Relaxed structures: Pa-3 PtAs2(100) on Pnma Li3PO4(101)

2 cells of PtAs2(100) on 1 of Li3PO4(101), with [010] along [010]; the film is strained by +1.1% and −4.2% in the plane and +1.2% along its normal. The learned potential PET-MAD placed the film on the substrate, for up to three pairs of terminations. DFT then relaxed up to 6 Å on each side of the interface, with the rest of the substrate held and the rest of the film rigid, and the same atoms of each slab alone.

The interface (64 As, 48 Li, 64 O, 16 P and 32 Pt atoms), relaxed in r2SCAN+rVV10:
224
Lattice="6.0636 0 0 0 11.491 0 0 0 56" pbc="T T F"
O 3.315 5.076 7.223
O 5.946 5.173 7.325
Li 1.61 4.279 7.47
Li 1.071 6.683 7.456
Li 0.06 11.14 7.69
O 1.445 10.07 7.844
P 4.602 4.741 7.973
Li 4.409 8.627 8.207
O 4.646 3.209 8.256
O 4.496 10.519 8.252
O 2.631 7.898 8.476
O 0.169 7.979 8.569
Li 3.204 2.224 8.8
P 1.45 8.859 8.753
O 1.593 3.154 8.993
Li 5.954 2.367 9.151
O 4.543 5.442 9.378
P 4.518 11.187 9.62
O 5.831 0.564 9.673
Li 3.029 6.473 9.722
O 3.316 0.647 9.816
Li 6.001 6.491 9.825
Li 1.563 11.271 10.108
O 1.516 9.347 10.227
O 1.504 5.36 10.254
P 1.544 3.835 10.384
Li 4.536 4.234 10.812
O 4.544 10.146 10.752
O 0.247 3.313 11.073
O 2.778 3.372 11.186
Li 3.027 9.068 11.286
Li 6.061 9.072 11.278
Li 6.061 1.439 11.556
Li 3.031 1.488 11.559
O 3.294 7.205 11.594
O 5.815 7.209 11.62
Li 1.526 6.456 11.953
O 1.514 0.452 12.07
P 4.548 6.754 12.373
O 4.548 5.224 12.532
O 4.548 1.153 12.649
Li 4.548 10.729 12.628
Li 0.008 4.137 12.983
Li 3.024 4.137 12.983
O 0.257 9.963 13.001
O 2.775 9.963 13.001
P 1.516 10.842 13.149
O 1.516 5.216 13.437
O 4.548 7.421 13.764
P 4.548 1.795 14.052
O 3.288 2.674 14.2
O 5.807 2.674 14.2
Li 3.04 8.501 14.218
Li 6.056 8.501 14.218
Li 1.516 1.908 14.573
O 1.516 11.484 14.553
O 1.516 7.413 14.669
P 1.516 5.884 14.828
O 4.548 0.694 15.125
Li 4.548 6.212 15.249
O 0.257 5.435 15.599
O 2.775 5.435 15.599
Li 0.008 11.142 15.672
Li 3.024 11.142 15.672
Li 3.04 3.564 15.944
Li 6.056 3.564 15.944
O 3.288 9.271 16.017
O 5.807 9.271 16.017
Li 1.516 8.494 16.367
O 1.516 2.521 16.491
P 4.548 8.823 16.788
O 4.548 7.293 16.947
Li 4.548 1.307 17.043
O 4.548 3.222 17.064
O 0.257 0.541 17.416
O 2.775 0.541 17.416
Li 0.008 6.206 17.398
Li 3.024 6.206 17.398
P 1.516 1.42 17.565
O 1.516 7.285 17.852
O 4.548 9.49 18.179
P 4.548 3.864 18.467
O 3.288 4.743 18.615
O 5.807 4.743 18.615
Li 3.04 10.57 18.633
Li 6.056 10.57 18.633
O 1.516 2.062 18.968
Li 1.516 3.977 18.989
O 1.518 9.498 19.076
P 1.508 7.966 19.238
O 4.557 2.76 19.539
Li 4.537 8.27 19.669
O 0.243 7.525 20.008
O 2.762 7.525 20.026
Li 0.012 1.739 20.1
Li 3.038 1.74 20.073
Li 2.988 5.625 20.329
Li 6.014 5.631 20.36
O 5.816 11.315 20.411
O 3.298 11.338 20.479
Li 1.514 10.574 20.778
O 1.482 4.581 20.93
P 4.577 10.907 21.225
O 4.462 5.351 21.39
O 4.545 9.379 21.479
Li 4.567 3.436 21.562
O 2.798 2.585 21.802
Li 0.001 8.225 21.817
Li 2.981 8.251 21.823
O 0.275 2.569 21.852
P 1.532 3.461 22.002
O 1.441 9.376 22.308
O 4.641 0.097 22.617
P 4.493 5.906 22.844
Li 3.114 1.139 22.956
O 5.749 6.79 22.96
Li 0.074 1.183 23.131
O 3.2 6.786 23.054
Li 1.367 5.934 23.151
O 1.642 0.14 23.415
O 1.587 4.086 23.392
P 1.66 10.13 23.63
Li 4.666 10.004 23.729
O 4.493 4.735 23.805
O 2.92 9.606 24.313
Li 3.021 4 24.523
O 0.404 9.756 24.553
Li 3.03 7.753 24.657
As 4.949 1.635 26.077
As 0.376 4.489 26.237
As 5.008 7.343 26.254
As 0.378 10.262 26.414
Pt 1.138 0.954 26.974
Pt 4.241 3.756 27.045
Pt 1.166 6.623 27.024
Pt 4.226 9.508 27.068
As 3.494 0.302 27.509
As 1.873 3.151 27.578
As 3.506 5.987 27.576
As 1.932 8.826 27.578
As 0.425 0.173 29.233
As 0.427 5.869 29.241
As 4.928 3.015 29.254
As 4.915 8.737 29.268
Pt 4.181 0.797 29.933
Pt 1.16 9.417 29.918
Pt 1.171 3.656 29.969
Pt 4.179 6.525 29.956
As 1.882 1.43 30.667
As 3.476 4.298 30.672
As 1.871 7.172 30.656
As 3.467 10.059 30.655
As 4.909 1.413 32.245
As 0.437 4.288 32.247
As 4.909 7.159 32.245
As 0.437 10.033 32.247
Pt 1.157 0.785 32.97
Pt 4.187 3.657 32.971
Pt 1.157 6.531 32.97
Pt 4.187 9.403 32.971
As 3.47 0.158 33.691
As 1.872 3.031 33.691
As 3.47 5.903 33.691
As 1.872 8.776 33.691
As 0.437 0.157 35.279
As 4.904 3.031 35.28
As 0.437 5.903 35.279
As 4.904 8.777 35.28
Pt 4.187 0.786 36.002
Pt 1.155 3.658 36.002
Pt 4.187 6.532 36.002
Pt 1.155 9.404 36.002
As 1.875 1.413 36.726
As 3.469 4.287 36.727
As 1.875 7.159 36.726
As 3.469 10.033 36.727
As 4.909 1.413 38.31
As 0.437 4.288 38.312
As 4.909 7.159 38.31
As 0.437 10.033 38.312
Pt 1.157 0.785 39.035
Pt 4.187 3.657 39.036
Pt 1.157 6.531 39.035
Pt 4.187 9.403 39.036
As 3.47 0.158 39.756
As 1.872 3.031 39.757
As 3.47 5.903 39.756
As 1.872 8.776 39.757
As 0.437 0.157 41.344
As 4.904 3.031 41.345
As 0.437 5.903 41.344
As 4.904 8.777 41.345
Pt 4.187 0.786 42.067
Pt 1.155 3.658 42.067
Pt 4.187 6.532 42.067
Pt 1.155 9.404 42.067
As 1.875 1.413 42.791
As 3.469 4.287 42.792
As 1.875 7.159 42.791
As 3.469 10.033 42.792
As 4.921 1.419 44.376
As 0.423 4.292 44.376
As 4.921 7.165 44.376
As 0.423 10.037 44.376
Pt 1.15 0.767 45.094
Pt 4.194 3.64 45.096
Pt 1.15 6.512 45.094
Pt 4.194 9.385 45.096
As 3.465 0.13 45.781
As 1.877 3.002 45.78
As 3.465 5.875 45.781
As 1.877 8.748 45.78
As 0.441 0.154 47.488
As 4.899 3.027 47.494
As 0.441 5.9 47.488
As 4.899 8.773 47.494
Pt 4.129 0.761 47.995
Pt 1.214 3.636 47.996
Pt 4.129 6.506 47.995
Pt 1.214 9.381 47.996
As 1.942 1.468 48.848
As 3.401 4.343 48.85
As 1.942 7.214 48.848
As 3.401 10.088 48.85

The strained slab of Pa-3 PtAs2(100) alone (64 As and 32 Pt atoms), relaxed in r2SCAN+rVV10:
96
Lattice="6.0636 0 0 0 11.491 0 0 0 35.84" pbc="T T F"
As 4.954 1.611 6.566
As 0.396 4.484 6.566
As 4.954 7.356 6.566
As 0.396 10.229 6.566
Pt 1.107 0.895 7.462
Pt 4.243 3.768 7.463
Pt 1.107 6.64 7.462
Pt 4.243 9.513 7.463
As 3.49 0.287 7.965
As 1.86 3.16 7.965
As 3.49 6.033 7.965
As 1.86 8.906 7.965
As 0.433 0.17 9.646
As 4.918 3.043 9.646
As 0.433 5.915 9.646
As 4.918 8.788 9.646
Pt 4.181 0.823 10.344
Pt 1.17 3.696 10.344
Pt 4.181 6.568 10.344
Pt 1.17 9.441 10.344
As 1.882 1.467 11.063
As 3.469 4.34 11.064
As 1.882 7.213 11.063
As 3.469 10.085 11.064
As 4.912 1.467 12.649
As 0.441 4.341 12.65
As 4.912 7.212 12.649
As 0.441 10.086 12.65
Pt 1.16 0.838 13.374
Pt 4.19 3.711 13.374
Pt 1.16 6.584 13.374
Pt 4.19 9.456 13.374
As 3.473 0.211 14.094
As 1.875 3.084 14.095
As 3.473 5.956 14.094
As 1.875 8.829 14.095
As 0.44 0.21 15.683
As 4.907 3.085 15.684
As 0.44 5.956 15.683
As 4.907 8.83 15.684
Pt 4.19 0.839 16.405
Pt 1.159 3.712 16.405
Pt 4.19 6.585 16.405
Pt 1.159 9.457 16.405
As 1.879 1.467 17.13
As 3.472 4.34 17.13
As 1.879 7.212 17.13
As 3.472 10.086 17.13
As 4.912 1.467 18.714
As 0.441 4.341 18.715
As 4.912 7.212 18.714
As 0.441 10.086 18.715
Pt 1.16 0.838 19.439
Pt 4.19 3.711 19.439
Pt 1.16 6.584 19.439
Pt 4.19 9.456 19.439
As 3.473 0.211 20.16
As 1.875 3.084 20.16
As 3.473 5.956 20.16
As 1.875 8.829 20.16
As 0.44 0.21 21.748
As 4.907 3.085 21.749
As 0.44 5.956 21.748
As 4.907 8.83 21.749
Pt 4.19 0.839 22.47
Pt 1.159 3.712 22.47
Pt 4.19 6.585 22.47
Pt 1.159 9.457 22.47
As 1.879 1.467 23.195
As 3.472 4.34 23.195
As 1.879 7.212 23.195
As 3.472 10.086 23.195
As 4.924 1.472 24.78
As 0.426 4.345 24.78
As 4.924 7.218 24.78
As 0.426 10.091 24.78
Pt 1.153 0.82 25.497
Pt 4.197 3.693 25.5
Pt 1.153 6.566 25.497
Pt 4.197 9.438 25.5
As 3.468 0.183 26.184
As 1.88 3.055 26.184
As 3.468 5.928 26.184
As 1.88 8.801 26.184
As 0.445 0.207 27.891
As 4.902 3.08 27.897
As 0.445 5.953 27.891
As 4.902 8.826 27.897
Pt 4.132 0.814 28.399
Pt 1.217 3.689 28.399
Pt 4.132 6.559 28.399
Pt 1.217 9.434 28.399
As 1.945 1.521 29.252
As 3.404 4.396 29.253
As 1.945 7.267 29.252
As 3.404 10.142 29.253
